Relaxed structures from a DFT study of MoI3 adsorbed on Mo/N-terminated β-Mo2N(001)

They can include metastable forms and reference structures, such as a clean host or a free molecule. Learned potentials proposed many of the starting structures, and made any amorphous part.

A slab (I3Mo73N36), relaxed in rev-vdW-DF2 with the first 72 atoms held:
112
Lattice="12.0037 0 0 -3.0009 9.0027 0 0 0 27.5" pbc="T T F"
Mo 1.511 1.5 6
Mo 7.512 1.5 6
Mo -1.49 4.501 6
Mo 4.511 4.501 6
Mo 1.51 7.502 6
Mo 7.512 7.502 6
N 0.01 0 6.094
N 6.012 0 6.094
N 3.011 3.001 6.094
N 9.013 3.001 6.094
N 0.01 6.002 6.094
N 6.012 6.002 6.094
Mo 4.511 1.5 6.189
Mo 10.513 1.5 6.189
Mo 1.511 4.501 6.189
Mo 7.512 4.501 6.189
Mo -1.49 7.502 6.189
Mo 4.511 7.502 6.189
Mo 3.011 0 7.997
Mo 9.013 0 7.997
Mo 0.01 3.001 7.997
Mo 6.012 3.001 7.997
Mo 3.011 6.002 7.997
Mo 9.013 6.002 7.997
N 1.511 1.5 8.091
N 7.512 1.5 8.091
N -1.49 4.501 8.091
N 4.511 4.501 8.091
N 1.51 7.502 8.091
N 7.512 7.502 8.091
Mo 0.01 0 8.185
Mo 6.012 0 8.185
Mo 3.011 3.001 8.185
Mo 9.013 3.001 8.185
Mo 0.01 6.002 8.185
Mo 6.012 6.002 8.185
Mo 4.511 1.5 9.993
Mo 10.513 1.5 9.993
Mo 1.511 4.501 9.993
Mo 7.512 4.501 9.993
Mo -1.49 7.502 9.993
Mo 4.511 7.502 9.993
N 3.011 0 10.088
N 9.013 0 10.088
N 0.01 3.001 10.088
N 6.012 3.001 10.088
N 3.011 6.002 10.088
N 9.013 6.002 10.088
Mo 1.511 1.5 10.182
Mo 7.512 1.5 10.182
Mo -1.49 4.501 10.182
Mo 4.511 4.501 10.182
Mo 1.51 7.502 10.182
Mo 7.512 7.502 10.182
Mo 0.01 0 11.99
Mo 6.012 0 11.99
Mo 3.011 3.001 11.99
Mo 9.013 3.001 11.99
Mo 0.01 6.002 11.99
Mo 6.012 6.002 11.99
N 4.511 1.5 12.084
N 10.513 1.5 12.084
N 1.511 4.501 12.084
N 7.512 4.501 12.084
N -1.49 7.502 12.084
N 4.511 7.502 12.084
Mo 3.011 0 12.178
Mo 9.013 0 12.178
Mo 0.01 3.001 12.178
Mo 6.012 3.001 12.178
Mo 3.011 6.002 12.178
Mo 9.013 6.002 12.178
N 0.003 5.984 14.044
N 6.011 6.013 14.037
Mo 7.445 7.567 14.009
N -2.975 8.992 14.028
N 3.022 2.997 14.067
N 9.008 2.997 14.068
Mo -1.485 4.505 14.145
N 3 8.998 14.066
Mo 1.54 1.455 14.163
Mo 7.494 1.518 14.182
Mo 10.521 1.499 14.227
Mo 7.472 4.449 14.237
Mo 4.526 4.503 14.165
Mo -1.43 7.548 14.238
Mo 1.481 7.483 14.164
Mo 4.506 1.482 14.271
Mo 1.52 4.512 14.279
Mo 4.506 7.487 14.264
Mo 9.047 0.034 15.983
Mo 0.082 2.921 15.979
Mo 6.066 3.051 16.028
Mo 3.011 6.011 15.973
Mo 8.957 6.099 16.012
Mo 0.05 8.987 15.999
Mo -0.008 0.077 16.057
Mo 9.037 2.88 16.112
Mo 3.003 2.995 16.053
Mo 5.982 5.906 16.076
Mo 0.028 6.036 16.122
N 7.46 7.521 16.142
Mo 3.039 8.97 16.053
N 1.6 1.434 16.337
N 7.461 1.474 16.338
N -1.329 4.332 16.294
N 4.441 4.484 16.307
N 1.551 7.507 16.323
Mo 9.533 5.029 17.859
I 10.523 1.34 18.238
I 6.849 4.525 18.537
I -0.161 6.068 19.015

A slab (I3Mo73N36), relaxed in rev-vdW-DF2 with the first 72 atoms held:
112
Lattice="12.0037 0 0 -3.0009 9.0027 0 0 0 27.5" pbc="T T F"
Mo 1.511 1.5 6
Mo 7.512 1.5 6
Mo -1.49 4.501 6
Mo 4.511 4.501 6
Mo 1.51 7.502 6
Mo 7.512 7.502 6
N 0.01 0 6.094
N 6.012 0 6.094
N 3.011 3.001 6.094
N 9.013 3.001 6.094
N 0.01 6.002 6.094
N 6.012 6.002 6.094
Mo 4.511 1.5 6.189
Mo 10.513 1.5 6.189
Mo 1.511 4.501 6.189
Mo 7.512 4.501 6.189
Mo -1.49 7.502 6.189
Mo 4.511 7.502 6.189
Mo 3.011 0 7.997
Mo 9.013 0 7.997
Mo 0.01 3.001 7.997
Mo 6.012 3.001 7.997
Mo 3.011 6.002 7.997
Mo 9.013 6.002 7.997
N 1.511 1.5 8.091
N 7.512 1.5 8.091
N -1.49 4.501 8.091
N 4.511 4.501 8.091
N 1.51 7.502 8.091
N 7.512 7.502 8.091
Mo 0.01 0 8.185
Mo 6.012 0 8.185
Mo 3.011 3.001 8.185
Mo 9.013 3.001 8.185
Mo 0.01 6.002 8.185
Mo 6.012 6.002 8.185
Mo 4.511 1.5 9.993
Mo 10.513 1.5 9.993
Mo 1.511 4.501 9.993
Mo 7.512 4.501 9.993
Mo -1.49 7.502 9.993
Mo 4.511 7.502 9.993
N 3.011 0 10.088
N 9.013 0 10.088
N 0.01 3.001 10.088
N 6.012 3.001 10.088
N 3.011 6.002 10.088
N 9.013 6.002 10.088
Mo 1.511 1.5 10.182
Mo 7.512 1.5 10.182
Mo -1.49 4.501 10.182
Mo 4.511 4.501 10.182
Mo 1.51 7.502 10.182
Mo 7.512 7.502 10.182
Mo 0.01 0 11.99
Mo 6.012 0 11.99
Mo 3.011 3.001 11.99
Mo 9.013 3.001 11.99
Mo 0.01 6.002 11.99
Mo 6.012 6.002 11.99
N 4.511 1.5 12.084
N 10.513 1.5 12.084
N 1.511 4.501 12.084
N 7.512 4.501 12.084
N -1.49 7.502 12.084
N 4.511 7.502 12.084
Mo 3.011 0 12.178
Mo 9.013 0 12.178
Mo 0.01 3.001 12.178
Mo 6.012 3.001 12.178
Mo 3.011 6.002 12.178
Mo 9.013 6.002 12.178
Mo 7.536 7.475 13.85
N 9.01 3.005 14.044
N 0.01 6.004 14.046
N 6.007 0.016 14.067
N 11.989 0.013 14.075
Mo 1.514 1.505 14.145
N 3.004 3.004 14.054
Mo -1.434 4.445 14.071
Mo 4.501 4.498 14.136
N 5.989 6.03 14.07
Mo 7.488 1.551 14.154
Mo 7.463 4.492 14.25
Mo -1.491 7.535 14.248
Mo 1.49 7.508 14.177
Mo 4.527 1.517 14.273
Mo 10.562 1.565 14.284
Mo 1.482 4.505 14.28
Mo 4.452 7.456 14.27
N 7.422 7.606 15.83
Mo -0.013 2.99 16.004
Mo 2.999 3.018 16.045
Mo 6.009 3.066 16.027
Mo 3.01 6.026 15.996
Mo 9.03 5.969 15.957
Mo -0.042 8.983 16.029
Mo 0.059 0.026 16.114
Mo 8.942 3.043 16.075
Mo 5.979 5.961 16.106
Mo -0.046 6.105 16.083
Mo 3.037 8.981 16.062
N -1.462 4.484 16.211
Mo 8.992 0.018 16.303
N 7.445 1.542 16.266
N 1.524 1.551 16.319
N 4.448 4.517 16.325
N 1.531 7.522 16.317
Mo 7.656 7.319 17.729
I 7.543 4.28 18.425
I -1.235 7.547 18.41
I 8.893 0.016 19.113

A slab (I3Mo73N36), relaxed in rev-vdW-DF2 with the first 72 atoms held:
112
Lattice="12.0037 0 0 -3.0009 9.0027 0 0 0 27.5" pbc="T T F"
Mo 1.511 1.5 6
Mo 7.512 1.5 6
Mo -1.49 4.501 6
Mo 4.511 4.501 6
Mo 1.51 7.502 6
Mo 7.512 7.502 6
N 0.01 0 6.094
N 6.012 0 6.094
N 3.011 3.001 6.094
N 9.013 3.001 6.094
N 0.01 6.002 6.094
N 6.012 6.002 6.094
Mo 4.511 1.5 6.189
Mo 10.513 1.5 6.189
Mo 1.511 4.501 6.189
Mo 7.512 4.501 6.189
Mo -1.49 7.502 6.189
Mo 4.511 7.502 6.189
Mo 3.011 0 7.997
Mo 9.013 0 7.997
Mo 0.01 3.001 7.997
Mo 6.012 3.001 7.997
Mo 3.011 6.002 7.997
Mo 9.013 6.002 7.997
N 1.511 1.5 8.091
N 7.512 1.5 8.091
N -1.49 4.501 8.091
N 4.511 4.501 8.091
N 1.51 7.502 8.091
N 7.512 7.502 8.091
Mo 0.01 0 8.185
Mo 6.012 0 8.185
Mo 3.011 3.001 8.185
Mo 9.013 3.001 8.185
Mo 0.01 6.002 8.185
Mo 6.012 6.002 8.185
Mo 4.511 1.5 9.993
Mo 10.513 1.5 9.993
Mo 1.511 4.501 9.993
Mo 7.512 4.501 9.993
Mo -1.49 7.502 9.993
Mo 4.511 7.502 9.993
N 3.011 0 10.088
N 9.013 0 10.088
N 0.01 3.001 10.088
N 6.012 3.001 10.088
N 3.011 6.002 10.088
N 9.013 6.002 10.088
Mo 1.511 1.5 10.182
Mo 7.512 1.5 10.182
Mo -1.49 4.501 10.182
Mo 4.511 4.501 10.182
Mo 1.51 7.502 10.182
Mo 7.512 7.502 10.182
Mo 0.01 0 11.99
Mo 6.012 0 11.99
Mo 3.011 3.001 11.99
Mo 9.013 3.001 11.99
Mo 0.01 6.002 11.99
Mo 6.012 6.002 11.99
N 4.511 1.5 12.084
N 10.513 1.5 12.084
N 1.511 4.501 12.084
N 7.512 4.501 12.084
N -1.49 7.502 12.084
N 4.511 7.502 12.084
Mo 3.011 0 12.178
Mo 9.013 0 12.178
Mo 0.01 3.001 12.178
Mo 6.012 3.001 12.178
Mo 3.011 6.002 12.178
Mo 9.013 6.002 12.178
N 3.036 2.979 14.043
N 6.007 6.009 14.026
Mo 7.423 7.592 14.029
N -2.997 8.998 14.028
Mo 1.546 1.453 14.139
N 9.01 3.002 14.071
Mo -1.482 4.498 14.132
Mo 4.529 4.492 14.146
N 0.021 5.992 14.058
N 3.009 8.996 14.068
Mo 7.486 1.524 14.172
Mo 7.456 4.437 14.241
Mo 1.518 4.48 14.231
Mo 1.495 7.503 14.187
Mo -1.408 7.553 14.231
Mo 4.505 1.489 14.279
Mo 10.503 1.491 14.265
Mo 4.533 7.515 14.267
Mo 8.911 6.1 15.931
Mo 9.004 0.028 15.984
Mo 0.106 2.936 15.963
Mo 6.072 3.044 16.04
Mo 2.971 5.963 15.991
Mo -0.018 8.909 16.04
Mo 8.991 2.953 16.101
Mo 2.973 3.051 16.063
Mo 0.117 5.924 16.111
Mo 6.024 5.962 16.07
Mo -2.935 8.991 16.072
Mo 3.059 8.986 16.059
N 4.509 4.498 16.238
N 7.439 7.588 16.198
N 1.586 1.453 16.252
N -1.326 4.307 16.272
N 1.558 7.52 16.333
N 7.495 1.483 16.369
Mo 9.708 5.238 17.756
I 1.566 4.53 18.238
I 6.913 4.643 18.513
I -1.699 8.08 18.538

A slab (I3Mo73N36), relaxed in rev-vdW-DF2 with the first 72 atoms held:
112
Lattice="12.0037 0 0 -3.0009 9.0027 0 0 0 27.5" pbc="T T F"
Mo 1.511 1.5 6
Mo 7.512 1.5 6
Mo -1.49 4.501 6
Mo 4.511 4.501 6
Mo 1.51 7.502 6
Mo 7.512 7.502 6
N 0.01 0 6.094
N 6.012 0 6.094
N 3.011 3.001 6.094
N 9.013 3.001 6.094
N 0.01 6.002 6.094
N 6.012 6.002 6.094
Mo 4.511 1.5 6.189
Mo 10.513 1.5 6.189
Mo 1.511 4.501 6.189
Mo 7.512 4.501 6.189
Mo -1.49 7.502 6.189
Mo 4.511 7.502 6.189
Mo 3.011 0 7.997
Mo 9.013 0 7.997
Mo 0.01 3.001 7.997
Mo 6.012 3.001 7.997
Mo 3.011 6.002 7.997
Mo 9.013 6.002 7.997
N 1.511 1.5 8.091
N 7.512 1.5 8.091
N -1.49 4.501 8.091
N 4.511 4.501 8.091
N 1.51 7.502 8.091
N 7.512 7.502 8.091
Mo 0.01 0 8.185
Mo 6.012 0 8.185
Mo 3.011 3.001 8.185
Mo 9.013 3.001 8.185
Mo 0.01 6.002 8.185
Mo 6.012 6.002 8.185
Mo 4.511 1.5 9.993
Mo 10.513 1.5 9.993
Mo 1.511 4.501 9.993
Mo 7.512 4.501 9.993
Mo -1.49 7.502 9.993
Mo 4.511 7.502 9.993
N 3.011 0 10.088
N 9.013 0 10.088
N 0.01 3.001 10.088
N 6.012 3.001 10.088
N 3.011 6.002 10.088
N 9.013 6.002 10.088
Mo 1.511 1.5 10.182
Mo 7.512 1.5 10.182
Mo -1.49 4.501 10.182
Mo 4.511 4.501 10.182
Mo 1.51 7.502 10.182
Mo 7.512 7.502 10.182
Mo 0.01 0 11.99
Mo 6.012 0 11.99
Mo 3.011 3.001 11.99
Mo 9.013 3.001 11.99
Mo 0.01 6.002 11.99
Mo 6.012 6.002 11.99
N 4.511 1.5 12.084
N 10.513 1.5 12.084
N 1.511 4.501 12.084
N 7.512 4.501 12.084
N -1.49 7.502 12.084
N 4.511 7.502 12.084
Mo 3.011 0 12.178
Mo 9.013 0 12.178
Mo 0.01 3.001 12.178
Mo 6.012 3.001 12.178
Mo 3.011 6.002 12.178
Mo 9.013 6.002 12.178
N -0.005 0.013 14.046
N 3.01 2.998 14.05
N 6.014 5.995 14.028
N 6.01 0.002 14.07
Mo 7.517 1.508 14.146
N 9.022 3.015 14.06
Mo 4.594 4.438 14.079
N 0.016 6.01 14.06
Mo 1.512 7.492 14.107
Mo 7.5 7.511 14.104
Mo 1.462 1.524 14.168
Mo 1.439 4.448 14.231
Mo -1.471 4.513 14.173
Mo -1.504 7.503 14.229
Mo 4.548 7.554 14.248
Mo 4.545 1.514 14.269
Mo 10.539 1.524 14.27
Mo 7.477 4.478 14.271
Mo 2.937 0.058 15.962
Mo -0.011 3.03 16.002
Mo 3.011 2.996 16.037
Mo 5.999 2.979 15.998
Mo 8.986 3.002 16.048
Mo 3.044 5.927 16.025
Mo 9.052 6.043 15.983
Mo 5.959 8.946 16.022
Mo 6.089 0.002 16.113
Mo -0.089 6.021 16.108
Mo 5.954 6.018 16.07
Mo -2.903 8.99 16.073
N 7.524 7.505 16.174
N 1.36 7.649 16.229
N 7.517 1.532 16.333
N 1.466 1.6 16.341
N 4.536 4.44 16.277
N 10.472 4.455 16.343
Mo 2.363 6.973 17.876
I -1.595 7.441 18.222
I 5.17 7.553 18.439
I 2.124 5.428 20.073
